Relaxed structures: amorphous Hf70Al22Zr8 oxynitride with 30% N

A learned potential made each cell by melting and quenching, and DFT then relaxed it at 0 K.

A cell of the glass, with its volume free (Al8Hf26N18O43Zr3), relaxed in r2SCAN+rVV10:
98
Lattice="10.6155 0 0 0 10.6155 0 0 0 10.6155" pbc="T T T"
O 4.317 0.421 0.106
N 10.5 2.951 0.079
Hf 8.95 6.198 0.498
O 2.962 4.641 0.601
N 7.797 4.406 0.727
Zr 0.1 9.325 0.689
O 1.922 8.042 1.069
O 9.701 0.329 1.24
Hf 4.252 2.09 1.333
Hf 9.1 2.113 1.287
Hf 5.557 9.811 1.303
Hf 1.122 3.759 1.458
N 0.007 5.43 1.565
N 9.437 7.904 1.811
O 2.47 2.008 2.103
Al 3.709 5.26 2.159
O 6.21 7.959 2.231
N 5.011 3.923 2.259
O 7.332 10.213 2.314
O 1.124 10.068 2.409
O 5.395 1.032 2.479
O 4.148 9.294 2.585
Hf 7.035 4.361 2.667
O 0.043 2.658 2.84
Hf 2.332 8.528 2.961
O 7.934 2.553 3.06
Zr 7.947 8.398 3.141
O 2.515 4.39 3.202
Hf 10.201 6.339 3.285
N 3.681 6.736 3.276
N 8.119 6.02 3.465
Al 5.059 7.979 3.622
Zr 1.49 0.926 3.667
Hf 6.888 0.684 4.039
Hf 4.242 3.393 4.322
N 1.059 7.551 4.304
O 6.116 4.34 4.585
Hf 9.757 2.992 4.704
Hf 2.293 5.818 4.703
O 5.463 9.661 4.719
O 10.446 0.968 4.766
N 0.219 4.994 4.77
N 2.516 9.95 4.779
O 6.214 7.287 4.876
N 8.105 9.704 4.908
O 2.728 2.036 5.06
N 5.441 1.862 5.161
Al 7.272 5.831 5.246
O 8.082 1.758 5.523
O 8.365 4.309 5.617
Hf 4.085 0.368 5.766
N 3.459 4.491 5.838
O 3.196 7.095 6.146
Hf 1.714 8.556 6.112
Hf 9.294 0.177 6.298
Hf 6.741 3.109 6.304
Hf 6.615 8.746 6.339
N 10.581 3.038 6.551
Hf 10.025 5.201 6.645
N 8.406 6.807 6.667
O 6.183 5.096 6.819
Hf 2.194 2.919 7.034
O 0.611 6.875 7.138
N 0.265 9.698 7.152
O 5.463 10.259 7.206
Hf 4.272 5.848 7.333
N 3.3 1.145 7.58
O 8.11 9.483 7.612
N 5.763 7.476 7.836
O 2.758 9.147 7.904
O 6.183 2.24 8.058
Hf 9.725 8.191 8.119
O 8.958 1.15 8.151
Al 1.708 0.043 8.273
O 8.162 3.976 8.332
O 3.355 4.054 8.264
O 0.715 4.565 8.306
Hf 7.332 6.066 8.307
O 1.116 1.715 8.439
Hf 10.089 2.776 8.671
Al 1.184 6.191 8.743
Hf 4.918 0.85 8.763
O 2.951 6.448 8.97
O 9.373 6.207 9.117
Al 8.132 0.023 9.288
O 5.585 5.085 9.351
Al 6.022 8.235 9.473
O 0.683 7.683 9.559
Hf 6.854 3.388 9.798
Al 4.008 4.407 9.81
O 9.326 9.402 9.758
O 6.506 9.968 9.765
Hf 2.734 8.38 9.854
O 1.607 10.107 9.982
O 4.834 2.806 10.136
O 7.316 7.209 10.087
O 7.732 1.62 10.379
O 4.642 8.371 10.534

A cell of the glass, with its volume free (Al9Hf26N19O43Zr3), relaxed in r2SCAN+rVV10:
100
Lattice="10.5939 0 0 0 10.5939 0 0 0 10.5939" pbc="T T T"
Al 4.725 6.078 0.049
O 7.426 0.351 0.073
Hf 2.906 2.849 0.073
Hf 3.24 8.659 0.169
O 4.818 1.883 0.342
Hf 8.769 4.934 0.293
N 9.984 6.616 0.272
Hf 6.649 9.116 0.278
O 1.44 9.645 0.311
O 7.916 2.78 0.59
Hf 5.975 3.504 0.729
Zr 1.201 5.706 0.702
O 4.042 4.436 0.832
O 10.112 0.305 1.213
O 10.462 4.128 1.267
N 4.773 9.406 1.395
O 2.607 1.8 1.773
O 4.748 6.584 1.826
Hf 4.586 0.725 1.967
Hf 8.408 1.219 1.977
O 7.53 8.617 2.011
Al 0.961 9.653 1.996
N 2.448 8.3 2.256
O 8.399 5.256 2.38
N 5.742 3.459 2.694
N 1.804 5.275 2.685
N 6.449 0.836 2.802
Al 4.261 8.027 2.765
O 10.456 8.481 2.775
Hf 8.74 7.23 2.935
Hf 3.969 4.893 2.989
O 8.825 2.865 3.163
Hf 10.457 4.386 3.319
O 1.138 0.109 3.434
Al 2.109 1.645 3.489
Hf 1.634 7.117 3.722
O 8.909 0.399 3.798
O 3.813 0.865 3.844
Hf 6.868 9.693 3.867
Hf 7.335 4.318 4.038
O 3.251 3.259 4.061
O 5.365 8.394 4.098
N 10.287 6.315 4.185
O 3.617 6.598 4.211
N 0.768 2.789 4.414
N 7.329 6.348 4.449
Hf 5.203 2.298 4.483
Hf 10.288 9.595 4.575
O 5.307 4.612 4.716
N 8.468 8.561 4.706
Zr 9.41 2.092 5.087
N 8.997 4.326 5.388
O 1.189 8.367 5.368
Zr 5.539 6.564 5.454
N 6.986 2.492 5.604
O 6.588 10.386 5.691
Hf 8.947 6.512 5.803
Hf 2.222 3.389 5.918
O 10.361 0.309 6.039
O 4.134 2.315 6.349
Al 7.772 9.136 6.534
O 3.093 10.072 6.632
O 3.494 4.849 6.66
Al 6.683 1.113 7.021
N 6.47 5.206 7.017
N 6.356 7.945 6.967
O 9.402 8.317 6.971
O 9.581 2.343 7.14
O 1.654 1.962 7.195
O 1.06 4.512 7.215
Hf 1.649 8.837 7.245
O 3.315 7.541 7.315
Hf 8.189 3.966 7.359
O 8.065 0.02 7.596
Hf 5.112 3.781 7.581
Al 9.756 0.508 7.695
Hf 4.74 8.927 7.817
O 5.285 0.312 7.93
Hf 3.298 0.996 7.986
N 8.718 6.01 8.029
Hf 2.541 5.739 8.263
O 1.049 7.182 8.347
N 6.833 2.57 8.368
O 0.271 9.893 8.534
Hf 0.482 3.083 8.627
Hf 6.691 6.551 8.629
O 3.836 2.774 8.862
O 4.568 5.388 8.908
Hf 9.687 7.514 8.933
O 3.14 9.8 9.07
O 9.297 3.83 9.221
O 9.681 1.307 9.357
Al 7.936 1.761 9.634
O 7.885 8.186 9.565
O 1.609 1.552 9.705
N 5.194 7.977 9.685
N 1.709 4.351 9.775
Al 0.368 0.268 10.174
O 2.881 6.695 10.332
N 6.672 5.363 10.52

A cell of the glass, with its volume free (Al8Hf26N18O43Zr3), relaxed in r2SCAN+rVV10:
98
Lattice="10.4784 0 0 0 10.4784 0 0 0 10.4784" pbc="T T T"
O 2.833 0.222 0.026
O 6.854 2.384 0.053
Al 1.953 3.872 0.111
O 6.057 4.866 0.205
Zr 0.825 0.193 0.514
Hf 8.226 0.902 0.47
N 8.835 6.309 0.521
Hf 4.909 0.051 0.629
Hf 0.415 6.631 0.853
O 6.87 9.909 0.88
Zr 7.974 4.371 0.954
O 9.059 2.62 1.303
Hf 4.902 3.568 1.353
O 0.797 4.609 1.354
Hf 4.341 7.062 1.392
Hf 8.209 8.171 1.584
O 9.412 10.252 1.749
O 0.979 1.854 1.8
O 2.85 3.414 1.761
O 6.544 7.013 1.929
O 4.27 9.031 1.989
N 4.569 1.496 2.075
O 2.266 6.824 2.281
Al 10.452 3.234 2.406
N 10.092 7.643 2.353
O 1.767 10.005 2.352
N 4.486 5.342 2.495
N 6.536 3.712 2.799
Hf 2.593 1.494 2.931
O 9.089 4.44 2.938
Hf 2.615 4.882 3.238
O 7.4 1.261 3.334
Hf 1.283 8.385 3.319
Al 8.133 2.92 3.512
O 7.826 8.966 3.546
Hf 6.232 5.875 3.607
O 9.767 2.04 3.74
Hf 9.123 0.145 3.793
Al 4.24 9.056 3.76
Hf 5.537 1.894 3.891
O 0.857 3.954 3.985
N 3.496 3.004 4.315
N 5.347 7.686 4.34
O 5.1 10.459 4.451
O 10.448 9.256 4.653
N 1.832 0.836 4.811
O 7.987 6.263 4.759
N 2.801 8.535 4.767
Hf 9.605 4.955 4.986
O 3 5.535 5.115
O 8.233 3.45 5.212
Hf 6.586 9.153 5.192
O 0.319 6.581 5.429
Zr 1.367 2.58 5.622
O 8.176 0.107 5.652
O 5.87 2.715 5.711
O 5.631 5.491 5.706
Hf 3.914 7.234 5.999
Hf 4.226 3.917 6.071
Hf 9.556 8.034 6.062
Hf 1.741 9.739 6.266
Al 6.989 6.367 6.481
Al 7.232 3.535 6.684
N 0.288 4.276 6.703
N 7.629 8.101 6.662
O 5.14 8.785 6.826
O 0.101 1.725 7.113
O 2.876 2.772 7.096
O 8.118 5.124 7.058
N 2.324 7.788 7.316
N 10.31 9.443 7.286
Hf 1.373 5.899 7.437
Hf 8.96 0.553 7.512
O 3.534 5.416 7.465
O 8.109 2.466 7.838
N 2.668 10.397 7.901
O 5.776 3.599 7.965
O 10.039 6.965 8.026
Hf 10.245 3.318 8.432
N 6.327 6.587 8.395
Hf 6.388 8.726 8.438
O 7.074 0.285 8.471
Hf 3.031 1.629 8.803
Al 6.427 2.068 8.806
Hf 8.342 6.23 8.944
Al 10.021 8.802 9.005
Hf 4.786 5.337 9.091
Hf 2.803 8.651 9.131
O 1.117 4.923 9.236
O 4.903 1.297 9.392
O 8.815 4.275 9.511
O 8.298 8.351 9.495
N 9.67 0.369 9.6
O 1.269 2.407 9.686
O 4.831 8.978 9.706
O 3.665 3.696 9.949
N 3.571 6.698 10.084
N 0.932 8.498 10.193

A cell of the glass, with its volume free (Al8Hf26N18O43Zr3), relaxed in r2SCAN+rVV10:
98
Lattice="10.7031 0 0 0 10.7031 0 0 0 10.7031" pbc="T T T"
O 8.132 0.379 0.053
Hf 6.54 7.746 0.079
O 5.839 9.677 0.433
O 10.628 10.244 0.662
O 1.971 2.223 0.848
O 9.976 2.288 0.856
Hf 3.365 6.351 0.882
O 2.452 8.141 0.874
Al 4.081 9.036 0.92
Hf 3.924 1.285 0.964
O 6.79 5.992 1.041
O 1.638 5.227 1.12
N 8.199 8.479 1.167
Al 0.959 8.92 1.246
O 0.012 7.372 1.447
Hf 8.147 2.588 1.725
Zr 8.91 6.527 1.747
Hf 7.28 10.302 1.779
O 6.168 1.364 1.922
O 6.132 3.926 2.007
N 4.803 7.558 2.046
Hf 0.174 0.94 2.222
O 8.83 4.443 2.222
O 1.662 10.146 2.351
O 4.161 10.112 2.42
Hf 2.257 3.716 2.478
O 3.841 5.08 2.47
O 8.89 0.677 2.61
N 3.517 2.004 2.969
Hf 5.69 5.912 2.993
O 0.539 2.897 3.132
Hf 5.522 2.632 3.513
Al 4.918 8.774 3.491
O 6.579 9.482 3.474
O 7.711 6.389 3.589
Hf 2.83 0.152 3.937
N 7.636 2.626 3.869
N 0.758 0.555 4.262
Hf 8.356 4.51 4.28
O 10.198 5.247 4.44
O 2.452 4.048 4.64
N 9.724 8.36 4.6
N 5.635 4.468 4.703
O 5.573 7.455 4.661
Hf 7.671 8.356 4.792
O 3.771 9.213 4.863
O 5.464 1.247 5.11
Hf 0.913 2.507 5.082
Hf 7.674 1.383 5.517
Al 3.913 4.614 5.491
Hf 10.171 10.253 5.498
O 2.56 1.393 5.848
N 9.67 1.813 5.829
Hf 10.112 6.699 5.758
N 7.953 10.083 5.865
Al 4.43 7.947 6.111
O 1.393 6.873 6.219
N 8.408 4.72 6.515
N 4.041 6.08 6.575
O 8.155 7.437 6.634
O 0.522 3.702 6.741
O 4.285 3.469 6.923
Hf 6.358 4.371 6.874
Zr 4.834 1.558 6.989
N 0.773 9.831 6.963
Al 9.522 3.218 7.058
N 6.883 2.392 7.2
O 5.765 8.715 7.206
Al 1.896 0.515 7.318
Al 7.552 9.114 7.521
Hf 1.517 5.237 7.56
O 3.381 8.379 7.665
O 3.549 0.226 7.812
Hf 1.35 8.14 7.901
N 10.46 6.366 7.954
Hf 8.39 6.242 8.438
O 8.665 10.382 8.388
O 5.975 0.409 8.545
O 1.337 1.443 8.644
Hf 4.319 6.382 8.621
O 9.431 2.556 8.695
N 6.398 5.337 8.727
Hf 4.629 9.628 8.876
Hf 7.727 1.425 9.046
N 2.278 6.414 9.121
N 7.751 8.087 9.137
O 0.799 4.338 9.353
O 0.289 8.34 9.688
Hf 0.489 2.527 9.95
N 4.582 7.828 10.038
Hf 9.208 9.398 10.119
O 4.211 5.111 10.279
Zr 0.51 6.237 10.274
O 9.145 5.932 10.414
O 4.774 2.56 10.492
O 7.486 2.916 10.479
O 3.508 10.388 10.501
Hf 5.964 4.196 10.641

A cell of the glass, with its volume free (Al8Hf25N18O41Zr3), relaxed in r2SCAN+rVV10:
95
Lattice="10.5937 0 0 0 10.5937 0 0 0 10.5937" pbc="T T T"
Hf 5.247 6.892 0.082
N 1.104 7.325 0.39
O 8.952 1.21 0.462
N 5.297 0.73 0.558
O 3.777 5.588 0.589
N 9.233 4.587 0.717
O 9.118 7.453 0.845
Zr 1.935 9.427 0.796
Al 1.273 2.683 0.922
O 3.159 2.711 0.909
O 6.657 5.846 1.202
O 1.141 0.895 1.275
O 1.343 4.523 1.252
O 7.07 3.168 1.527
Hf 10.523 6.005 1.498
Hf 7.012 1.153 1.577
Hf 7.469 8.203 1.595
O 8.085 9.971 2.006
Hf 3.837 1.096 2.113
O 5.443 7.774 2.093
Hf 3.067 4.869 2.344
Hf 9.991 0.483 2.367
O 0.104 2.669 2.512
N 3.084 9.845 2.52
O 0.48 9.341 2.585
Hf 8.78 3.422 2.825
N 5.546 1.345 3.241
Hf 6.075 5.89 3.229
N 8.3 1.525 3.292
N 3.065 6.674 3.267
O 10.287 6.03 3.411
O 7.647 7.396 3.459
O 2.88 2.214 3.644
N 4.674 4.419 3.614
Hf 4.155 8.465 3.685
Al 1.681 9.901 3.843
O 7.561 4.718 3.94
O 1.876 4.524 4.261
Al 7.006 0.648 4.424
N 0.444 0.609 4.491
Hf 0.92 2.67 4.524
O 5.759 9.653 4.643
Al 0.802 5.856 4.713
Hf 4.67 2.584 4.76
O 9.582 3.357 4.788
N 5.329 6.932 4.945
Hf 3.609 5.779 5.128
N 2.846 9.204 5.127
O 8.217 9.98 5.153
Zr 7.17 8.134 5.298
Hf 8.335 4.784 5.779
N 6.316 1.542 5.913
O 1.838 6.664 5.943
O 3.572 1.259 6.008
O 10.292 5.333 6.004
Hf 9.941 10.521 6.143
O 4.27 4.169 6.251
O 10.523 8.598 6.253
Zr 5.007 10.433 6.534
O 1.253 2.891 6.594
N 8.162 6.733 6.602
O 6.886 4.07 6.941
Hf 2.013 8.967 6.95
Al 2.187 1.416 7.078
O 6.423 8.859 7.186
Hf 10.399 6.812 7.301
N 0.97 0.13 7.509
O 8.83 0.906 7.763
Hf 6.996 2.098 7.805
O 3.735 9.456 7.886
Hf 5.055 4.818 8.017
Al 1.592 3.623 8.308
O 1.437 7.594 8.342
N 5.521 0.766 8.429
O 2.873 2.261 8.421
Hf 7.349 7.616 8.417
O 2.929 4.753 8.611
O 0.296 5.117 8.645
O 4.444 6.677 8.705
O 9.307 7.773 8.799
O 8.447 3.33 9.024
O 6.677 5.873 9.205
N 5.698 3.397 9.306
Hf 10.126 0.947 9.399
N 0.603 2.69 9.718
Al 9.941 4.013 9.703
Hf 2.501 6.474 9.657
Hf 4.845 9.808 9.69
Hf 4.251 2.058 9.808
Al 10.226 8.115 10.235
N 6.517 8.513 10.199
O 0.064 9.781 10.233
O 3.051 0.131 10.269
Hf 7.292 4.304 10.505
O 3.59 8.198 10.507

A cell of the glass, with its volume free (Al8Hf26N18O43Zr3), relaxed in r2SCAN+rVV10:
98
Lattice="10.6312 0 0 0 10.6312 0 0 0 10.6312" pbc="T T T"
Hf 4.178 1.187 0.096
Hf 0.405 0.901 0.221
N 2.571 5.089 0.302
O 7.147 3.545 0.701
O 9.668 3.95 0.715
O 8.595 6.463 0.736
Zr 3.795 6.669 0.685
Hf 9.689 8.272 0.766
O 4.281 3.055 0.937
N 5.723 5.772 0.934
O 2.191 1.193 1.235
Hf 6.636 9.838 1.237
O 0.005 9.887 1.516
Hf 8.49 2.321 1.58
Al 9.936 5.413 1.69
O 4.676 10.558 1.666
O 0.272 6.949 1.769
O 2.952 8.145 1.825
Hf 5.766 3.928 1.991
Hf 2.673 3.975 2.03
Hf 7.226 6.68 2.248
N 7.6 0.62 2.384
N 10.332 1.719 2.351
O 0.71 4.553 2.545
N 5.853 8.246 2.536
N 8.386 8.583 2.669
Al 1.477 0.999 2.886
N 3.368 5.636 2.934
Hf 4.108 9.179 3.082
O 8.848 5.544 3.166
Zr 1.682 6.89 3.336
Hf 9.438 10.347 3.324
O 4.383 3.24 3.403
O 7.405 3.029 3.461
Al 0.187 3.145 3.46
O 6.242 5.307 3.483
O 1.914 2.617 3.637
O 2.843 0.157 3.738
Al 7.096 1.323 4.059
Al 6.943 8.596 4.093
O 0.141 8.707 4.313
O 0.516 0.536 4.411
O 2.792 8.303 4.448
O 5.467 1.21 4.727
Hf 4.557 4.977 4.662
Hf 3.624 1.878 4.762
O 9.867 3.338 4.932
Hf 7.913 4.703 4.861
O 5.551 9.33 4.895
N 8.428 0.469 5.005
N 0.834 6.066 4.986
N 7.485 7.141 5.106
Hf 9.641 7.252 5.247
Hf 1.665 9.714 5.365
O 4.312 6.591 5.805
O 3.725 3.54 5.873
N 6.224 4.653 6.024
Hf 9.886 1.449 6.162
O 3.201 0.434 6.31
Hf 0.512 4.583 6.346
N 9.235 5.5 6.408
O 1.083 2.56 6.655
Zr 5.282 10.311 6.651
Hf 6.144 6.671 6.795
O 0.437 10.548 6.921
O 9.795 8.121 7.04
O 1.828 8.468 7.148
O 5.767 1.59 7.289
O 2.281 5.266 7.42
Hf 3.223 7.026 7.498
Hf 5 3.566 7.58
N 4.928 8.449 7.603
N 8.894 2.164 7.768
O 7.012 10.091 7.98
Al 0.363 9.057 8.112
Hf 2.083 1.182 8.157
Hf 9.392 6.437 8.308
N 5.053 5.555 8.407
O 0.181 4.867 8.503
O 7.395 7.14 8.493
Hf 7.21 1.384 8.697
N 3.454 2.707 8.685
O 6.397 3.258 9.021
O 8.414 4.899 9.104
Al 6.893 8.734 9.111
N 3.517 0.04 9.181
Hf 2.137 4.16 9.196
Al 4.153 9.004 9.247
Hf 9.667 3.304 9.345
O 0.772 10.33 9.337
O 3.141 7.568 9.506
O 10.396 7.861 9.455
N 0.944 2.454 9.574
Hf 6.561 5.136 9.761
O 5.541 8.666 10.294
O 6.182 0.81 10.427
O 9.005 1.513 10.4
O 8.04 9.17 10.446
